Relaxed surfaces of Zr4AlC2 (Cmcm)

Miller indices refer to the conventional cell with roughly a = 3.4 Å, b = 11.5 Å, c = 11.9 Å. A slab's termination, or an adsorbate's site, needn't be the most stable one. Unless it was free, the lattice is the bulk crystal's, which may come from another functional.

A (012) slab (8 Al, 16 C and 32 Zr atoms), relaxed in r2SCAN with the first 18 atoms held:
56
Lattice="3.4246 0 0 0 25.8007 0 0 0 26.4618" pbc="T T F"
Al 0 9.838 11.161
C 0 3.323 11.936
C 1.712 6.29 11.873
Al 1.712 25.575 12.648
Zr 0 12.975 12.806
Zr 0 17.011 12.962
Zr 1.712 4.332 13.078
C 1.712 18.525 13.143
Zr 0 7.336 13.231
Zr 0 20.236 13.231
C 1.712 21.948 13.319
Zr 1.712 10.339 13.383
Zr 0 23.462 13.5
Zr 0 1.696 13.656
Al 1.712 14.897 13.814
C 0 11.349 14.526
C 1.712 8.382 14.589
Al 0 4.833 15.301
Zr 0 7.076 7.612
Zr 0 2.756 7.658
C 1.712 8.496 7.817
Zr 1.712 0.158 8.082
C 1.712 11.864 8.077
Zr 0 10.093 8.197
Zr 0 13.269 8.191
Al 1.712 4.846 8.469
C 0 1.21 9.189
C 1.712 24.303 9.453
Al 0 20.462 10.046
Zr 1.712 7.884 10.161
Zr 1.712 11.968 10.369
C 0 13.483 10.418
Zr 0 25.151 10.476
Zr 1.712 2.328 10.589
Zr 0 5.274 10.71
Zr 1.712 15.159 10.674
C 0 16.79 10.744
Zr 1.712 18.353 10.791
Zr 1.712 22.476 10.962
Zr 1.712 18.062 15.407
Zr 1.712 22.132 15.677
C 0 23.699 15.736
Zr 1.712 25.308 15.669
Zr 0 9.439 15.767
Zr 1.712 12.409 15.856
C 0 1.199 15.994
Zr 0 15.332 16.005
Zr 1.712 2.586 16.187
Zr 1.712 6.892 16.176
Al 0 19.984 16.609
C 1.712 16.431 17.179
C 0 13.427 17.276
Al 1.712 9.67 18.022
Zr 0 17.407 18.146
Zr 1.712 14.454 18.397
Zr 0 11.8 18.762

A (021) slab (4 Al, 8 C and 16 Zr atoms), relaxed in r2SCAN with the first 10 atoms held:
28
Lattice="3.4246 0 0 1.7123 13.274 0 0 0 25.0401" pbc="T T F"
Zr 1.712 12.634 10.697
Zr 1.712 8.012 10.89
C 1.712 10.301 11.099
C 3.425 3.775 11.331
Zr 1.712 4.879 12.384
Al 1.712 0.294 12.656
Zr 3.425 10.324 12.813
Al 3.425 7.08 12.969
Zr 3.425 2.496 13.242
C 1.712 3.6 14.294
Al 1.712 11.136 7.403
Al 1.712 4.6 7.77
Zr 1.712 7.777 7.933
Zr 1.712 0.206 8.097
C 3.425 1.112 9.146
C 3.425 7.863 9.314
Zr 3.425 10.186 9.538
Zr 3.425 5.515 9.749
Zr 1.712 2.469 10.279
C 1.712 10.374 14.659
Zr 1.712 12.666 14.686
Zr 1.712 8.071 14.929
Zr 3.425 4.997 15.238
Zr 1.712 1.788 15.827
C 3.425 12.781 16.023
Zr 3.425 10.538 16.114
C 1.712 6.186 16.489
Zr 3.425 7.248 17.35

A (013) slab (12 Al, 24 C and 48 Zr atoms), relaxed in r2SCAN with the first 31 atoms held:
84
Lattice="3.4246 0 0 0 36.3085 0 0 0 26.1987" pbc="T T F"
C 1.712 35.565 11.104
Zr 0 28.815 11.158
Al 0 10.981 11.27
Zr 0 6.409 11.511
C 1.712 23.276 11.636
Zr 0 24.8 11.593
Zr 1.712 3.415 11.799
Zr 0 21.57 11.799
Zr 0 18.339 12.004
C 1.712 19.864 11.962
Zr 0 0.422 12.087
Al 0 32.158 12.327
Zr 0 14.324 12.439
C 1.712 7.575 12.493
C 0 4.648 12.989
Zr 1.712 34.207 13.043
Al 1.712 16.373 13.155
Zr 1.712 11.801 13.396
C 0 28.668 13.521
Zr 1.712 30.192 13.478
Zr 0 8.808 13.684
Zr 1.712 26.962 13.684
C 0 25.256 13.847
Zr 1.712 23.732 13.889
Zr 1.712 5.814 13.972
Al 1.712 1.242 14.212
Zr 1.712 19.717 14.324
C 0 12.967 14.379
Zr 0 3.291 14.928
C 1.712 10.041 14.874
Al 0 21.766 15.04
Al 0 0.447 7.451
Zr 0 13.955 7.831
Zr 0 31.966 7.771
C 1.712 12.543 7.928
Zr 0 7.733 8.168
C 1.712 9.171 8.161
Zr 0 25.954 8.166
Zr 0 10.808 8.302
Zr 1.712 28.9 8.37
Al 0 21.426 8.527
C 1.712 33.025 8.693
Zr 0 3.455 8.837
C 0 30.193 9.179
Al 1.712 5.647 9.338
Zr 1.712 23.501 9.362
Zr 1.712 0.978 9.589
Zr 1.712 19.408 9.67
C 0 17.84 9.832
C 0 14.492 10.002
Zr 1.712 16.203 9.992
Zr 0 34.309 9.977
Zr 1.712 12.985 10.177
Zr 1.712 31.349 10.237
Al 1.712 26.703 10.304
C 0 2.198 10.643
Zr 1.712 8.902 10.566
Zr 0 17.099 15.276
Zr 0 35.57 15.316
C 1.712 34.078 15.415
Zr 1.712 14.184 15.543
Zr 0 32.394 15.471
C 1.712 30.691 15.671
Zr 0 29.121 15.839
Zr 0 11.243 15.885
C 0 23.527 15.95
Zr 0 25.678 16.048
Al 0 6.553 16.166
C 1.712 21.042 16.24
C 1.712 18.215 16.332
Zr 1.712 8.767 16.645
C 0 15.392 16.799
Zr 0 19.626 17.013
Zr 1.712 1.346 17.216
Zr 1.712 22.906 17.154
C 0 3.009 17.331
Zr 1.712 4.443 17.322
Al 1.712 27.501 17.536
Zr 1.712 34.457 17.632
C 0 35.939 17.562
Zr 1.712 16.52 17.783
Zr 1.712 30.835 17.766
Al 1.712 11.748 18.099
Zr 0 13.968 18.505
